Relaxed structures: Fm-3m Pt(111) on P21/c La2SiO5(10-1)

11 cells of Pt(111) on 1 of La2SiO5(10-1), with [2-31] along [010]; the film is strained by +3.0% and −4.5% in the plane and +0.9% along its normal. The learned potential PET-MAD placed the film on the substrate, for up to three pairs of terminations. DFT then relaxed up to 6 Å on each side of the interface, with the rest of the substrate held and the rest of the film rigid, and the same atoms of each slab alone.

The slab of P21/c La2SiO5(10-1) alone (24 La, 60 O and 12 Si atoms), relaxed in r2SCAN+rVV10:
96
Lattice="7.5015 0 0 0 9.6815 0 0 0 32" pbc="T T F"
O 0.63 5.784 6.966
O 3.933 2.327 7.241
O 2.765 9.475 7.393
O 5.666 4.455 7.518
O 6.577 9.468 7.62
La 2.704 4.431 7.807
La 0.912 8.067 7.887
Si 6.987 5.23 8.007
Si 3.107 1.221 8.1
La 6.189 2.09 8.283
La 4.736 8.185 8.301
O 2.886 6.65 8.587
O 1.835 1.996 8.702
O 0.354 4.16 8.913
O 6.573 6.587 8.858
O 4.261 0.769 9.219
O 3.221 4.271 10.088
O 7.186 0.875 10.388
O 0.989 8.155 10.387
O 5.615 2.994 10.555
O 4.704 7.979 10.644
La 1.105 2.954 10.899
La 2.807 6.578 11.031
Si 4.332 3.73 11.18
Si 0.565 9.488 11.252
La 6.574 6.623 11.39
La 4.902 0.577 11.522
O 0.968 5.253 11.797
O 1.84 0.545 11.883
O 4.744 5.077 12.012
O 3.47 2.673 12.082
O 6.971 8.917 12.341
O 0.531 2.815 13.278
O 4.032 9.059 13.537
O 2.757 6.654 13.607
O 5.646 1.493 13.742
O 6.553 6.493 13.824
La 2.596 1.499 14.112
La 0.935 5.102 14.225
Si 6.917 2.261 14.358
Si 3.166 8.004 14.445
La 4.686 5.163 14.578
La 6.347 8.767 14.691
O 2.802 3.772 14.979
O 1.895 8.772 15.061
O 6.508 3.611 15.197
O 0.281 1.207 15.266
O 4.281 7.45 15.525
O 3.22 1.348 16.462
O 7.221 7.592 16.722
O 0.994 5.188 16.791
O 5.607 0.027 16.927
O 4.699 5.026 17.009
La 1.155 0.032 17.297
La 2.816 3.636 17.41
Si 4.335 0.794 17.543
Si 0.585 6.538 17.629
La 6.566 3.696 17.762
La 4.905 7.3 17.876
O 0.948 2.306 18.163
O 1.856 7.306 18.245
O 4.744 2.144 18.381
O 3.47 9.422 18.451
O 6.971 5.984 18.71
O 0.531 9.563 19.647
O 4.024 6.104 19.903
O 2.785 3.69 19.998
O 5.652 8.236 20.12
O 6.555 3.534 20.197
La 2.595 8.209 20.463
La 0.935 2.159 20.601
Si 6.936 8.981 20.734
Si 3.174 5.053 20.818
La 4.699 2.219 20.956
La 6.399 5.84 21.09
O 2.818 0.803 21.349
O 1.889 5.79 21.44
O 6.516 0.633 21.607
O 0.325 7.906 21.587
O 4.297 4.525 21.908
O 3.269 8.007 22.777
O 0.95 2.207 23.138
O 7.171 4.631 23.087
O 5.706 6.786 23.318
O 4.618 2.133 23.415
La 2.781 0.591 23.685
La 1.333 6.693 23.712
Si 4.416 7.556 23.903
Si 0.531 3.56 24
La 6.598 0.724 24.103
La 4.826 4.371 24.182
O 0.935 9.005 24.368
O 1.85 4.333 24.503
O 4.748 8.99 24.612
O 3.592 6.452 24.77
O 6.883 3.002 25.038

The strained slab of Fm-3m Pt(111) alone (66 Pt atoms), relaxed in r2SCAN+rVV10:
66
Lattice="7.5015 0 0 0 9.6815 0 0 0 25.6" pbc="T T F"
Pt 6.469 0.762 7.161
Pt 1.695 1.642 7.161
Pt 4.422 2.522 7.161
Pt 7.15 3.402 7.161
Pt 2.377 4.283 7.161
Pt 5.104 5.163 7.161
Pt 0.33 6.043 7.161
Pt 3.059 6.923 7.161
Pt 5.787 7.803 7.161
Pt 1.012 8.683 7.16
Pt 3.74 9.563 7.161
Pt 2.164 0.116 9.444
Pt 4.892 0.997 9.444
Pt 0.118 1.877 9.444
Pt 2.846 2.756 9.444
Pt 5.574 3.637 9.444
Pt 0.8 4.517 9.444
Pt 3.528 5.397 9.444
Pt 6.256 6.277 9.444
Pt 1.482 7.157 9.444
Pt 4.21 8.038 9.444
Pt 6.938 8.918 9.444
Pt 0.589 0.368 11.689
Pt 3.317 1.248 11.689
Pt 6.044 2.128 11.689
Pt 1.271 3.009 11.689
Pt 3.999 3.889 11.689
Pt 6.726 4.769 11.689
Pt 1.953 5.649 11.689
Pt 4.681 6.529 11.689
Pt 7.408 7.409 11.689
Pt 2.635 8.289 11.689
Pt 5.362 9.17 11.689
Pt 6.516 0.611 13.933
Pt 1.742 1.492 13.933
Pt 4.47 2.372 13.933
Pt 7.197 3.252 13.933
Pt 2.424 4.132 13.933
Pt 5.152 5.012 13.933
Pt 0.378 5.892 13.933
Pt 3.106 6.772 13.933
Pt 5.833 7.652 13.933
Pt 1.06 8.533 13.933
Pt 3.788 9.413 13.933
Pt 4.946 0.849 16.199
Pt 0.172 1.729 16.199
Pt 2.9 2.609 16.199
Pt 5.628 3.489 16.199
Pt 0.854 4.369 16.199
Pt 3.582 5.249 16.199
Pt 6.309 6.129 16.199
Pt 1.536 7.009 16.199
Pt 4.263 7.89 16.199
Pt 6.991 8.77 16.199
Pt 2.218 9.65 16.199
Pt 0.654 0.204 18.5
Pt 3.382 1.085 18.5
Pt 6.11 1.965 18.5
Pt 1.336 2.845 18.5
Pt 4.064 3.725 18.5
Pt 6.792 4.605 18.5
Pt 2.018 5.485 18.5
Pt 4.746 6.365 18.5
Pt 7.474 7.245 18.5
Pt 2.7 8.126 18.5
Pt 5.428 9.006 18.5
